Relaxed structures from a DFT study of interstitial H at the coincidence interface of NiAl(110) with two sheets of graphene

They can include metastable forms and reference structures, such as a clean host or a free molecule. Learned potentials proposed many of the starting structures, and made any amorphous part.

A periodic cell (Al54C80HNi54), relaxed in r2SCAN+rVV10 with the first 58 atoms held:
189
Lattice="8.5725 0 0 0 12.1234 0 -4.1205 0 20.717" pbc="T T T"
C -2.242 1.199 15.523
C -0.816 1.199 15.523
C 2.044 1.199 15.521
C 3.47 1.199 15.521
C -2.959 2.412 15.52
C -0.099 2.412 15.523
C 1.327 2.412 15.523
C 4.187 2.412 15.52
C -2.242 3.624 15.518
C -0.817 3.624 15.521
C 2.045 3.624 15.52
C 3.47 3.624 15.517
C -2.959 4.836 15.518
C -0.098 4.836 15.52
C 1.327 4.836 15.518
C 4.188 4.836 15.517
C -2.242 6.049 15.521
C -0.816 6.049 15.519
C 2.044 6.049 15.517
C 3.47 6.049 15.518
C -2.959 7.262 15.518
C -0.098 7.261 15.52
C 1.327 7.261 15.518
C 4.188 7.262 15.517
C -2.242 8.473 15.518
C -0.817 8.473 15.521
C 2.045 8.473 15.52
C 3.47 8.473 15.517
C -2.959 9.685 15.52
C -0.099 9.686 15.523
C 1.327 9.686 15.523
C 4.187 9.686 15.52
C -2.242 10.898 15.523
C -0.816 10.898 15.523
C 2.044 10.899 15.521
C 3.47 10.899 15.521
C -2.96 12.11 15.522
C -0.098 12.11 15.523
C 1.327 12.11 15.521
C 4.188 12.11 15.52
Al -2.02 2.006 19.077
Al 0.838 2.009 19.075
Al 3.696 2.007 19.075
Al -2.019 6.049 19.073
Al 0.839 6.049 19.079
Al 3.695 6.049 19.073
Al -2.02 10.091 19.077
Al 0.838 10.088 19.075
Al 3.696 10.09 19.075
Ni -3.449 4.03 19.255
Ni -0.593 4.028 19.253
Ni 2.267 4.027 19.254
Ni -3.449 8.068 19.255
Ni -0.593 8.07 19.253
Ni 2.267 8.07 19.254
Ni -3.45 12.11 19.255
Ni -0.588 12.11 19.254
Ni 2.263 12.11 19.255
Al 4.958 4.029 0.45
Al 2.1 8.069 0.449
Al 4.958 8.069 0.449
Ni 0.671 2.008 0.473
Ni 3.53 2.008 0.473
Ni 6.386 2.008 0.472
Al 2.101 4.028 0.451
Al 7.815 4.029 0.451
Ni 0.672 6.048 0.474
Ni 3.528 6.048 0.475
Ni 6.388 6.049 0.474
Al 7.815 8.069 0.45
Ni 0.671 10.09 0.475
Ni 3.53 10.09 0.475
Ni 6.386 10.089 0.474
Al 2.101 12.111 0.451
Al 4.958 12.11 0.452
Al 7.815 12.11 0.45
Al 2.1 2.008 2.482
Al 4.962 2.008 2.482
Al 7.812 2.008 2.482
Ni 0.67 4.028 2.467
Ni 3.531 4.028 2.467
Ni 6.386 4.031 2.467
Al 2.1 6.049 2.486
Al 4.956 6.049 2.484
Al 7.817 6.05 2.484
Ni 0.673 8.071 2.461
Ni 3.528 8.07 2.461
Ni 6.386 8.069 2.467
Al 2.1 10.091 2.485
Al 4.957 10.09 2.484
Al 7.816 10.09 2.484
Ni 0.669 12.111 2.466
Ni 3.531 12.111 2.466
Ni 6.387 12.109 2.467
Ni 0.661 2.009 4.5
Ni 3.54 2.008 4.5
Ni 6.387 2.008 4.517
Al -0.757 4.029 4.501
Al 2.1 4.029 4.495
Al 4.958 4.029 4.501
Ni 0.673 6.049 4.514
Ni 3.528 6.049 4.514
Ni 6.387 6.05 4.51
Al -0.754 8.069 4.495
Al 2.1 8.069 4.495
Al 4.955 8.07 4.495
Ni 0.672 10.091 4.513
Ni 3.528 10.091 4.513
Ni 6.387 10.089 4.509
Al -0.756 12.111 4.5
Al 2.1 12.111 4.492
Al 4.957 12.111 4.5
Al -0.753 2.006 6.544
Al 2.1 2.007 6.481
Al 4.954 2.007 6.544
Ni 0.679 4.018 6.521
Ni 3.522 4.018 6.521
Ni 6.387 4.022 6.511
Al -0.76 6.044 6.525
Al 4.961 6.044 6.526
Al 2.1 6.057 6.527
Ni 0.665 8.07 6.513
Ni 3.535 8.07 6.513
Ni 6.387 8.069 6.501
Al -0.76 10.094 6.525
Al 2.1 10.08 6.523
Al 4.961 10.094 6.525
Ni 0.682 12.117 6.518
Ni 3.518 12.117 6.518
Ni 6.386 12.116 6.508
Ni 6.387 6.045 8.44
Ni 0.655 6.061 8.443
Ni 3.545 6.061 8.442
Ni 0.663 10.081 8.44
Ni 3.538 10.081 8.439
Ni 6.386 10.09 8.44
Ni 0.745 2.012 8.465
Ni 3.455 2.012 8.464
Ni 6.387 2.007 8.452
Al -0.758 4.023 8.623
Al 4.958 4.023 8.623
Al 2.1 4.097 8.599
Al -0.767 8.071 8.626
Al 2.1 8.067 8.622
Al 4.967 8.071 8.626
Al 2.1 12.044 8.603
Al -0.761 12.112 8.614
Al 4.961 12.112 8.615
H 2.1 1.76 9.413
C -1.57 0.073 12.19
C 1.291 0.073 12.187
C 2.717 0.073 12.186
C 5.578 0.073 12.19
C -0.851 1.285 12.193
C 0.573 1.285 12.192
C 3.435 1.286 12.194
C 4.859 1.285 12.194
C -1.571 2.497 12.192
C 1.292 2.497 12.197
C 2.716 2.497 12.197
C 5.578 2.497 12.193
C -0.852 3.71 12.188
C 0.573 3.71 12.191
C 3.435 3.71 12.191
C 4.86 3.709 12.188
C -1.57 4.923 12.186
C 1.292 4.922 12.185
C 2.716 4.922 12.185
C 5.578 4.923 12.186
C -0.851 6.134 12.185
C 0.573 6.134 12.181
C 3.435 6.134 12.181
C 4.859 6.134 12.184
C -1.57 7.346 12.181
C 1.292 7.347 12.179
C 2.716 7.346 12.179
C 5.578 7.346 12.182
C -0.852 8.559 12.18
C 0.573 8.559 12.18
C 3.435 8.559 12.181
C 4.86 8.559 12.18
C -1.571 9.772 12.183
C 1.292 9.771 12.182
C 2.716 9.771 12.183
C 5.578 9.772 12.184
C -0.851 10.983 12.187
C 0.573 10.983 12.184
C 3.435 10.983 12.185
C 4.859 10.983 12.187

A periodic cell (Al54C80HNi54), relaxed in r2SCAN+rVV10 with the first 58 atoms held:
189
Lattice="8.5725 0 0 0 12.1234 0 -4.1205 0 20.717" pbc="T T T"
C -2.242 1.199 15.523
C -0.816 1.199 15.523
C 2.044 1.199 15.521
C 3.47 1.199 15.521
C -2.959 2.412 15.52
C -0.099 2.412 15.523
C 1.327 2.412 15.523
C 4.187 2.412 15.52
C -2.242 3.624 15.518
C -0.817 3.624 15.521
C 2.045 3.624 15.52
C 3.47 3.624 15.517
C -2.959 4.836 15.518
C -0.098 4.836 15.52
C 1.327 4.836 15.518
C 4.188 4.836 15.517
C -2.242 6.049 15.521
C -0.816 6.049 15.519
C 2.044 6.049 15.517
C 3.47 6.049 15.518
C -2.959 7.262 15.518
C -0.098 7.261 15.52
C 1.327 7.261 15.518
C 4.188 7.262 15.517
C -2.242 8.473 15.518
C -0.817 8.473 15.521
C 2.045 8.473 15.52
C 3.47 8.473 15.517
C -2.959 9.685 15.52
C -0.099 9.686 15.523
C 1.327 9.686 15.523
C 4.187 9.686 15.52
C -2.242 10.898 15.523
C -0.816 10.898 15.523
C 2.044 10.899 15.521
C 3.47 10.899 15.521
C -2.96 12.11 15.522
C -0.098 12.11 15.523
C 1.327 12.11 15.521
C 4.188 12.11 15.52
Al -2.02 2.006 19.077
Al 0.838 2.009 19.075
Al 3.696 2.007 19.075
Al -2.019 6.049 19.073
Al 0.839 6.049 19.079
Al 3.695 6.049 19.073
Al -2.02 10.091 19.077
Al 0.838 10.088 19.075
Al 3.696 10.09 19.075
Ni -3.449 4.03 19.255
Ni -0.593 4.028 19.253
Ni 2.267 4.027 19.254
Ni -3.449 8.068 19.255
Ni -0.593 8.07 19.253
Ni 2.267 8.07 19.254
Ni -3.45 12.11 19.255
Ni -0.588 12.11 19.254
Ni 2.263 12.11 19.255
Al 4.956 8.07 0.449
Al 7.816 8.07 0.45
Al 2.101 12.112 0.449
Al 7.815 12.111 0.449
Ni 0.671 2.009 0.472
Ni 3.53 2.01 0.472
Ni 6.386 2.009 0.472
Al 2.1 4.03 0.452
Al 4.958 4.03 0.45
Al 7.815 4.03 0.451
Ni 0.671 6.05 0.475
Ni 3.529 6.049 0.475
Ni 6.388 6.05 0.474
Al 2.101 8.07 0.451
Ni 0.672 10.091 0.473
Ni 3.529 10.091 0.473
Ni 6.387 10.089 0.474
Al 4.958 12.111 0.45
Al 2.1 2.013 2.481
Al 4.959 2.011 2.482
Al 7.814 2.011 2.482
Ni 0.668 4.032 2.468
Ni 3.533 4.032 2.468
Ni 6.386 4.032 2.469
Al 2.1 6.051 2.484
Al 4.96 6.053 2.486
Al 7.814 6.053 2.486
Ni 0.672 8.071 2.466
Ni 3.53 8.071 2.466
Ni 6.386 8.078 2.459
Al 2.101 10.093 2.481
Al 4.956 10.093 2.483
Al 7.817 10.093 2.483
Ni 0.671 12.114 2.463
Ni 3.53 12.114 2.463
Ni 6.387 12.111 2.461
Ni 0.668 2.015 4.506
Ni 3.532 2.015 4.506
Ni 6.387 2.011 4.507
Al -0.763 4.034 4.505
Al 2.1 4.035 4.492
Al 4.963 4.034 4.505
Ni 0.669 6.054 4.513
Ni 3.531 6.054 4.513
Ni 6.386 6.059 4.516
Al -0.758 8.075 4.494
Al 2.1 8.074 4.497
Al 4.959 8.075 4.494
Ni 0.676 10.094 4.51
Ni 3.525 10.094 4.511
Ni 6.387 10.1 4.51
Al -0.755 12.116 4.493
Al 2.1 12.117 4.489
Al 4.956 12.116 4.492
Al -0.752 2.006 6.528
Al 2.1 2.019 6.51
Al 4.952 2.006 6.526
Ni 0.676 4.036 6.506
Ni 3.525 4.037 6.506
Ni 6.386 4.001 6.549
Al -0.761 6.051 6.53
Al 2.1 6.058 6.529
Al 4.962 6.051 6.53
Ni 0.669 8.076 6.508
Ni 3.531 8.076 6.509
Ni 6.387 8.077 6.507
Al -0.752 10.095 6.519
Al 2.1 10.096 6.531
Al 4.953 10.095 6.519
Ni 0.682 12.12 6.505
Ni 3.52 12.121 6.507
Ni 6.386 12.109 6.498
Ni 0.702 2.024 8.43
Ni 3.498 2.024 8.427
Ni 0.669 6.068 8.443
Ni 3.53 6.069 8.443
Ni 6.388 6.061 8.447
Ni 0.669 10.104 8.446
Ni 3.531 10.105 8.446
Ni 6.387 10.094 8.415
Ni 6.384 2.032 8.475
Al -0.743 4.051 8.621
Al 2.101 4.054 8.627
Al 4.942 4.053 8.621
Al -0.759 8.082 8.626
Al 2.1 8.084 8.62
Al 4.959 8.082 8.625
Al -0.756 12.117 8.594
Al 2.1 12.12 8.639
Al 4.958 12.117 8.596
H 6.365 1.025 9.636
C -0.886 1.155 12.205
C 0.538 1.155 12.196
C 3.4 1.155 12.195
C 4.825 1.155 12.201
C -1.605 2.367 12.203
C 1.258 2.367 12.193
C 2.681 2.367 12.193
C 5.544 2.367 12.202
C -0.886 3.579 12.192
C 0.539 3.579 12.189
C 3.4 3.579 12.189
C 4.825 3.579 12.19
C -1.605 4.792 12.187
C 1.257 4.792 12.182
C 2.682 4.792 12.181
C 5.543 4.792 12.187
C -0.886 6.004 12.183
C 0.538 6.004 12.179
C 3.401 6.004 12.179
C 4.824 6.004 12.183
C -1.605 7.216 12.181
C 1.257 7.216 12.178
C 2.682 7.216 12.178
C 5.543 7.216 12.181
C -0.886 8.429 12.18
C 0.539 8.429 12.181
C 3.4 8.429 12.181
C 4.825 8.429 12.18
C -1.605 9.641 12.186
C 1.257 9.641 12.185
C 2.681 9.641 12.185
C 5.544 9.641 12.187
C -0.886 10.853 12.194
C 0.538 10.853 12.19
C 3.4 10.853 12.189
C 4.825 10.853 12.192
C -1.604 12.066 12.201
C 1.257 12.065 12.192
C 2.682 12.066 12.19
C 5.543 12.065 12.2

A periodic cell (Al54C80HNi54), relaxed in r2SCAN+rVV10 with the first 58 atoms held:
189
Lattice="8.5725 0 0 0 12.1234 0 -4.1205 0 20.717" pbc="T T T"
C -2.242 1.199 15.523
C -0.816 1.199 15.523
C 2.044 1.199 15.521
C 3.47 1.199 15.521
C -2.959 2.412 15.52
C -0.099 2.412 15.523
C 1.327 2.412 15.523
C 4.187 2.412 15.52
C -2.242 3.624 15.518
C -0.817 3.624 15.521
C 2.045 3.624 15.52
C 3.47 3.624 15.517
C -2.959 4.836 15.518
C -0.098 4.836 15.52
C 1.327 4.836 15.518
C 4.188 4.836 15.517
C -2.242 6.049 15.521
C -0.816 6.049 15.519
C 2.044 6.049 15.517
C 3.47 6.049 15.518
C -2.959 7.262 15.518
C -0.098 7.261 15.52
C 1.327 7.261 15.518
C 4.188 7.262 15.517
C -2.242 8.473 15.518
C -0.817 8.473 15.521
C 2.045 8.473 15.52
C 3.47 8.473 15.517
C -2.959 9.685 15.52
C -0.099 9.686 15.523
C 1.327 9.686 15.523
C 4.187 9.686 15.52
C -2.242 10.898 15.523
C -0.816 10.898 15.523
C 2.044 10.899 15.521
C 3.47 10.899 15.521
C -2.96 12.11 15.522
C -0.098 12.11 15.523
C 1.327 12.11 15.521
C 4.188 12.11 15.52
Al -2.02 2.006 19.077
Al 0.838 2.009 19.075
Al 3.696 2.007 19.075
Al -2.019 6.049 19.073
Al 0.839 6.049 19.079
Al 3.695 6.049 19.073
Al -2.02 10.091 19.077
Al 0.838 10.088 19.075
Al 3.696 10.09 19.075
Ni -3.449 4.03 19.255
Ni -0.593 4.028 19.253
Ni 2.267 4.027 19.254
Ni -3.449 8.068 19.255
Ni -0.593 8.07 19.253
Ni 2.267 8.07 19.254
Ni -3.45 12.11 19.255
Ni -0.588 12.11 19.254
Ni 2.263 12.11 19.255
Al 4.957 8.07 0.449
Al 7.816 8.07 0.45
Al 2.101 12.113 0.449
Al 7.815 12.112 0.449
Ni 0.671 2.01 0.472
Ni 3.53 2.01 0.472
Ni 6.386 2.009 0.472
Al 2.1 4.03 0.452
Al 4.958 4.031 0.451
Al 7.815 4.03 0.451
Ni 0.671 6.05 0.475
Ni 3.529 6.05 0.475
Ni 6.388 6.05 0.474
Al 2.101 8.07 0.451
Ni 0.672 10.091 0.473
Ni 3.529 10.091 0.474
Ni 6.387 10.09 0.474
Al 4.958 12.112 0.45
Al 2.1 2.014 2.481
Al 4.959 2.012 2.482
Al 7.814 2.013 2.482
Ni 0.668 4.033 2.468
Ni 3.533 4.033 2.468
Ni 6.386 4.033 2.469
Al 2.1 6.052 2.484
Al 4.96 6.054 2.486
Al 7.814 6.054 2.486
Ni 0.672 8.072 2.466
Ni 3.53 8.072 2.466
Ni 6.387 8.079 2.459
Al 2.101 10.094 2.481
Al 4.957 10.094 2.483
Al 7.817 10.095 2.483
Ni 0.671 12.115 2.463
Ni 3.53 12.115 2.464
Ni 6.387 12.113 2.461
Ni 0.668 2.017 4.507
Ni 3.532 2.017 4.507
Ni 6.387 2.014 4.507
Al -0.762 4.036 4.505
Al 2.1 4.037 4.493
Al 4.963 4.036 4.505
Ni 0.67 6.056 4.513
Ni 3.531 6.056 4.513
Ni 6.387 6.061 4.516
Al -0.758 8.077 4.494
Al 2.101 8.076 4.497
Al 4.959 8.077 4.494
Ni 0.676 10.096 4.51
Ni 3.526 10.096 4.511
Ni 6.387 10.102 4.51
Al -0.755 12.118 4.493
Al 2.101 12.119 4.489
Al 4.956 12.118 4.493
Ni 0.682 -0.001 6.505
Ni 3.52 0 6.507
Al -0.752 2.009 6.528
Al 2.1 2.022 6.511
Al 4.953 2.009 6.526
Ni 0.676 4.039 6.507
Ni 3.525 4.039 6.506
Ni 6.386 4.004 6.549
Al -0.761 6.053 6.53
Al 2.1 6.06 6.529
Al 4.962 6.054 6.53
Ni 0.67 8.078 6.508
Ni 3.531 8.079 6.509
Ni 6.387 8.079 6.507
Al -0.751 10.098 6.519
Al 2.1 10.098 6.531
Al 4.953 10.097 6.519
Ni 6.386 12.111 6.497
Ni 0.701 2.026 8.43
Ni 3.498 2.027 8.428
Ni 0.67 6.071 8.443
Ni 3.531 6.072 8.443
Ni 6.387 6.063 8.447
Ni 0.67 10.107 8.446
Ni 3.531 10.108 8.446
Ni 6.387 10.096 8.415
Ni 6.383 2.036 8.476
Al 2.1 0 8.639
Al -0.743 4.054 8.622
Al 2.1 4.056 8.626
Al 4.942 4.056 8.621
Al -0.758 8.085 8.625
Al 2.1 8.087 8.621
Al 4.96 8.085 8.625
Al -0.756 12.12 8.594
Al 4.958 12.119 8.596
H 6.356 1.025 9.635
C -1.534 0.024 12.202
C 1.328 0.024 12.193
C 2.752 0.024 12.192
C 5.614 0.024 12.202
C -0.815 1.237 12.204
C 0.609 1.237 12.195
C 3.471 1.237 12.195
C 4.895 1.237 12.203
C -1.534 2.449 12.2
C 1.328 2.449 12.192
C 2.752 2.449 12.192
C 5.614 2.449 12.2
C -0.816 3.661 12.189
C 0.609 3.661 12.188
C 3.471 3.661 12.188
C 4.896 3.661 12.188
C -1.534 4.874 12.185
C 1.328 4.874 12.181
C 2.752 4.874 12.181
C 5.614 4.874 12.185
C -0.815 6.086 12.183
C 0.609 6.086 12.178
C 3.471 6.086 12.178
C 4.895 6.086 12.182
C -1.534 7.298 12.18
C 1.328 7.298 12.178
C 2.752 7.298 12.177
C 5.614 7.298 12.181
C -0.816 8.511 12.181
C 0.609 8.511 12.181
C 3.471 8.511 12.181
C 4.896 8.511 12.18
C -1.534 9.723 12.187
C 1.328 9.723 12.186
C 2.752 9.723 12.186
C 5.614 9.723 12.188
C -0.815 10.935 12.194
C 0.609 10.935 12.191
C 3.471 10.935 12.191
C 4.895 10.935 12.194

A periodic cell (Al54C80HNi54), relaxed in r2SCAN+rVV10 with the first 58 atoms held:
189
Lattice="8.5725 0 0 0 12.1234 0 -4.1205 0 20.717" pbc="T T T"
C -2.242 1.199 15.523
C -0.816 1.199 15.523
C 2.044 1.199 15.521
C 3.47 1.199 15.521
C -2.959 2.412 15.52
C -0.099 2.412 15.523
C 1.327 2.412 15.523
C 4.187 2.412 15.52
C -2.242 3.624 15.518
C -0.817 3.624 15.521
C 2.045 3.624 15.52
C 3.47 3.624 15.517
C -2.959 4.836 15.518
C -0.098 4.836 15.52
C 1.327 4.836 15.518
C 4.188 4.836 15.517
C -2.242 6.049 15.521
C -0.816 6.049 15.519
C 2.044 6.049 15.517
C 3.47 6.049 15.518
C -2.959 7.262 15.518
C -0.098 7.261 15.52
C 1.327 7.261 15.518
C 4.188 7.262 15.517
C -2.242 8.473 15.518
C -0.817 8.473 15.521
C 2.045 8.473 15.52
C 3.47 8.473 15.517
C -2.959 9.685 15.52
C -0.099 9.686 15.523
C 1.327 9.686 15.523
C 4.187 9.686 15.52
C -2.242 10.898 15.523
C -0.816 10.898 15.523
C 2.044 10.899 15.521
C 3.47 10.899 15.521
C -2.96 12.11 15.522
C -0.098 12.11 15.523
C 1.327 12.11 15.521
C 4.188 12.11 15.52
Al -2.02 2.006 19.077
Al 0.838 2.009 19.075
Al 3.696 2.007 19.075
Al -2.019 6.049 19.073
Al 0.839 6.049 19.079
Al 3.695 6.049 19.073
Al -2.02 10.091 19.077
Al 0.838 10.088 19.075
Al 3.696 10.09 19.075
Ni -3.449 4.03 19.255
Ni -0.593 4.028 19.253
Ni 2.267 4.027 19.254
Ni -3.449 8.068 19.255
Ni -0.593 8.07 19.253
Ni 2.267 8.07 19.254
Ni -3.45 12.11 19.255
Ni -0.588 12.11 19.254
Ni 2.263 12.11 19.255
Al 2.1 8.07 0.45
Al 4.958 8.069 0.448
Al 7.816 8.069 0.45
Al 2.101 12.11 0.45
Al 7.815 12.11 0.45
Ni 0.671 2.008 0.472
Ni 3.529 2.008 0.473
Ni 6.387 2.008 0.473
Al 2.1 4.029 0.451
Al 4.958 4.028 0.451
Al 7.816 4.029 0.451
Ni 0.672 6.05 0.474
Ni 3.529 6.048 0.474
Ni 6.387 6.049 0.475
Ni 0.671 10.09 0.474
Ni 3.53 10.09 0.475
Ni 6.387 10.09 0.474
Al 4.958 12.111 0.452
Al 2.097 2.009 2.481
Al 4.958 2.009 2.482
Al 7.819 2.009 2.482
Ni 0.672 4.031 2.467
Ni 3.527 4.029 2.467
Ni 6.388 4.029 2.467
Al 4.958 6.049 2.485
Al 7.814 6.05 2.484
Al 2.102 6.05 2.484
Ni 0.672 8.07 2.467
Ni 3.531 8.071 2.46
Ni 6.385 8.071 2.46
Al 2.101 10.09 2.483
Al 4.958 10.091 2.485
Al 7.815 10.09 2.484
Ni 0.672 12.11 2.466
Ni 3.527 12.112 2.466
Ni 6.389 12.112 2.466
Ni 0.672 2.009 4.517
Ni 3.518 2.01 4.5
Ni 6.398 2.009 4.5
Al -0.757 4.03 4.501
Al 2.101 4.03 4.501
Al 4.958 4.029 4.495
Ni 0.672 6.051 4.51
Ni 3.53 6.05 4.514
Ni 6.385 6.051 4.514
Al -0.76 8.071 4.494
Al 2.103 8.07 4.495
Al 4.958 8.07 4.495
Ni 0.672 10.09 4.508
Ni 3.53 10.092 4.513
Ni 6.386 10.092 4.513
Al -0.757 12.112 4.5
Al 2.101 12.112 4.499
Al 4.958 12.112 4.492
Al -0.76 2.008 6.544
Al 2.104 2.008 6.543
Al 4.957 2.008 6.48
Ni 0.671 4.024 6.511
Ni 3.537 4.019 6.521
Ni 6.379 4.019 6.521
Al -0.755 6.045 6.525
Al 2.098 6.045 6.527
Al 4.958 6.058 6.526
Ni 0.671 8.069 6.5
Ni 3.524 8.071 6.512
Ni 6.393 8.072 6.512
Al -0.753 10.095 6.525
Al 2.097 10.095 6.524
Al 4.958 10.081 6.523
Ni 0.672 12.117 6.508
Ni 3.538 12.118 6.518
Ni 6.377 12.118 6.517
Ni 0.668 6.047 8.443
Ni 3.519 6.062 8.442
Ni 6.4 6.063 8.44
Ni 0.673 10.093 8.441
Ni 3.517 10.083 8.439
Ni 6.397 10.081 8.438
Ni 0.674 2.007 8.453
Ni 3.6 2.014 8.464
Ni 6.313 2.017 8.463
Al -0.757 4.024 8.622
Al 2.1 4.027 8.619
Al 4.958 4.096 8.604
Al -0.748 8.073 8.626
Al 2.091 8.07 8.621
Al 4.958 8.072 8.625
Al 4.959 12.045 8.599
Al -0.756 12.114 8.614
Al 2.098 12.114 8.618
H 4.957 1.765 9.408
C -0.838 1.174 12.194
C 0.586 1.174 12.19
C 3.448 1.174 12.196
C 4.873 1.174 12.201
C -1.557 2.385 12.195
C 1.305 2.386 12.19
C 2.729 2.386 12.193
C 5.592 2.385 12.2
C -0.838 3.598 12.188
C 0.587 3.598 12.187
C 3.448 3.598 12.188
C 4.873 3.598 12.189
C -1.556 4.811 12.185
C 1.305 4.811 12.181
C 2.73 4.811 12.181
C 5.591 4.811 12.185
C -0.838 6.023 12.183
C 0.586 6.023 12.178
C 3.449 6.023 12.178
C 4.872 6.023 12.182
C -1.557 7.235 12.179
C 1.305 7.235 12.177
C 2.73 7.235 12.177
C 5.591 7.235 12.18
C -0.838 8.447 12.178
C 0.587 8.448 12.178
C 3.448 8.448 12.179
C 4.873 8.448 12.178
C -1.557 9.66 12.182
C 1.305 9.66 12.181
C 2.729 9.66 12.182
C 5.592 9.66 12.183
C -0.838 10.872 12.186
C 0.586 10.872 12.183
C 3.448 10.871 12.187
C 4.873 10.871 12.188
C -1.556 12.084 12.191
C 1.305 12.084 12.186
C 2.73 12.084 12.188
C 5.591 12.084 12.194

A periodic cell (Al54C80HNi54), relaxed in r2SCAN+rVV10 with the first 58 atoms held:
189
Lattice="8.5725 0 0 0 12.1234 0 -4.1205 0 20.717" pbc="T T T"
C -2.242 1.199 15.523
C -0.816 1.199 15.523
C 2.044 1.199 15.521
C 3.47 1.199 15.521
C -2.959 2.412 15.52
C -0.099 2.412 15.523
C 1.327 2.412 15.523
C 4.187 2.412 15.52
C -2.242 3.624 15.518
C -0.817 3.624 15.521
C 2.045 3.624 15.52
C 3.47 3.624 15.517
C -2.959 4.836 15.518
C -0.098 4.836 15.52
C 1.327 4.836 15.518
C 4.188 4.836 15.517
C -2.242 6.049 15.521
C -0.816 6.049 15.519
C 2.044 6.049 15.517
C 3.47 6.049 15.518
C -2.959 7.262 15.518
C -0.098 7.261 15.52
C 1.327 7.261 15.518
C 4.188 7.262 15.517
C -2.242 8.473 15.518
C -0.817 8.473 15.521
C 2.045 8.473 15.52
C 3.47 8.473 15.517
C -2.959 9.685 15.52
C -0.099 9.686 15.523
C 1.327 9.686 15.523
C 4.187 9.686 15.52
C -2.242 10.898 15.523
C -0.816 10.898 15.523
C 2.044 10.899 15.521
C 3.47 10.899 15.521
C -2.96 12.11 15.522
C -0.098 12.11 15.523
C 1.327 12.11 15.521
C 4.188 12.11 15.52
Al -2.02 2.006 19.077
Al 0.838 2.009 19.075
Al 3.696 2.007 19.075
Al -2.019 6.049 19.073
Al 0.839 6.049 19.079
Al 3.695 6.049 19.073
Al -2.02 10.091 19.077
Al 0.838 10.088 19.075
Al 3.696 10.09 19.075
Ni -3.449 4.03 19.255
Ni -0.593 4.028 19.253
Ni 2.267 4.027 19.254
Ni -3.449 8.068 19.255
Ni -0.593 8.07 19.253
Ni 2.267 8.07 19.254
Ni -3.45 12.11 19.255
Ni -0.588 12.11 19.254
Ni 2.263 12.11 19.255
Al 2.1 4.027 0.45
Al 4.958 4.028 0.448
Al 7.816 4.027 0.45
Al 2.101 12.11 0.45
Al 7.815 12.11 0.45
Ni 0.672 2.007 0.474
Ni 3.53 2.007 0.474
Ni 6.387 2.007 0.474
Ni 0.672 6.047 0.474
Ni 3.529 6.048 0.474
Ni 6.387 6.048 0.474
Al 2.1 8.068 0.451
Al 4.958 8.069 0.451
Al 7.816 8.068 0.451
Ni 0.672 10.089 0.472
Ni 3.529 10.089 0.473
Ni 6.388 10.088 0.473
Al 4.958 12.109 0.452
Al 2.101 2.006 2.483
Al 4.958 2.005 2.485
Al 7.815 2.006 2.483
Ni 0.672 4.027 2.467
Ni 3.531 4.026 2.46
Ni 6.385 4.026 2.46
Al 2.102 6.047 2.484
Al 4.958 6.047 2.485
Al 7.814 6.046 2.484
Ni 0.672 8.065 2.467
Ni 3.527 8.068 2.467
Ni 6.389 8.068 2.467
Al 2.097 10.088 2.481
Al 4.958 10.088 2.482
Al 7.819 10.088 2.482
Ni 0.672 12.11 2.466
Ni 3.527 12.108 2.466
Ni 6.389 12.108 2.466
Ni 0.672 2.007 4.508
Ni 3.53 2.004 4.513
Ni 6.386 2.004 4.513
Al -0.76 4.026 4.494
Al 2.104 4.026 4.495
Al 4.958 4.026 4.495
Ni 0.672 6.045 4.51
Ni 3.53 6.046 4.514
Ni 6.385 6.046 4.513
Al -0.757 8.067 4.501
Al 2.101 8.067 4.501
Al 4.958 8.067 4.495
Ni 0.672 10.087 4.517
Ni 3.518 10.087 4.5
Ni 6.398 10.087 4.5
Al -0.757 12.108 4.5
Al 2.101 12.108 4.499
Al 4.958 12.107 4.492
Al -0.753 2.001 6.524
Al 2.097 2.001 6.524
Al 4.958 2.015 6.523
Ni 0.671 4.027 6.5
Ni 3.523 4.025 6.513
Ni 6.393 4.024 6.513
Al 4.958 6.038 6.526
Al -0.754 6.051 6.525
Al 2.098 6.051 6.527
Ni 0.671 8.072 6.511
Ni 3.538 8.077 6.521
Ni 6.379 8.077 6.521
Al -0.76 10.088 6.545
Al 2.104 10.088 6.543
Al 4.957 10.088 6.48
Ni 0.672 12.102 6.508
Ni 3.539 12.102 6.517
Ni 6.377 12.102 6.517
Ni 0.673 2.003 8.441
Ni 3.517 2.013 8.438
Ni 6.398 2.015 8.438
Ni 0.668 6.049 8.443
Ni 3.519 6.033 8.442
Ni 6.401 6.033 8.44
Ni 0.674 10.089 8.453
Ni 3.603 10.082 8.464
Ni 6.31 10.079 8.463
Al 4.959 0.052 8.598
Al -0.748 4.023 8.626
Al 2.091 4.026 8.622
Al 4.958 4.024 8.625
Al 4.958 7.999 8.605
Al -0.757 8.072 8.622
Al 2.1 8.069 8.619
Al -0.756 12.105 8.613
Al 2.099 12.105 8.618
H 4.957 10.341 9.41
C -1.543 0.022 12.191
C 1.319 0.022 12.187
C 2.743 0.022 12.189
C 5.605 0.022 12.194
C -0.824 1.235 12.187
C 0.6 1.235 12.184
C 3.462 1.235 12.187
C 4.886 1.235 12.189
C -1.543 2.446 12.182
C 1.319 2.446 12.182
C 2.743 2.446 12.183
C 5.605 2.446 12.184
C -0.824 3.659 12.178
C 0.6 3.659 12.179
C 3.462 3.659 12.18
C 4.887 3.659 12.179
C -1.543 4.872 12.18
C 1.319 4.871 12.178
C 2.744 4.871 12.177
C 5.605 4.872 12.181
C -0.824 6.083 12.184
C 0.6 6.084 12.179
C 3.463 6.084 12.179
C 4.886 6.083 12.183
C -1.543 7.295 12.186
C 1.319 7.296 12.182
C 2.744 7.296 12.181
C 5.605 7.295 12.186
C -0.824 8.508 12.188
C 0.6 8.508 12.187
C 3.462 8.508 12.189
C 4.887 8.508 12.19
C -1.543 9.721 12.196
C 1.319 9.721 12.191
C 2.743 9.721 12.193
C 5.606 9.721 12.2
C -0.824 10.933 12.194
C 0.6 10.933 12.19
C 3.462 10.933 12.197
C 4.886 10.933 12.202
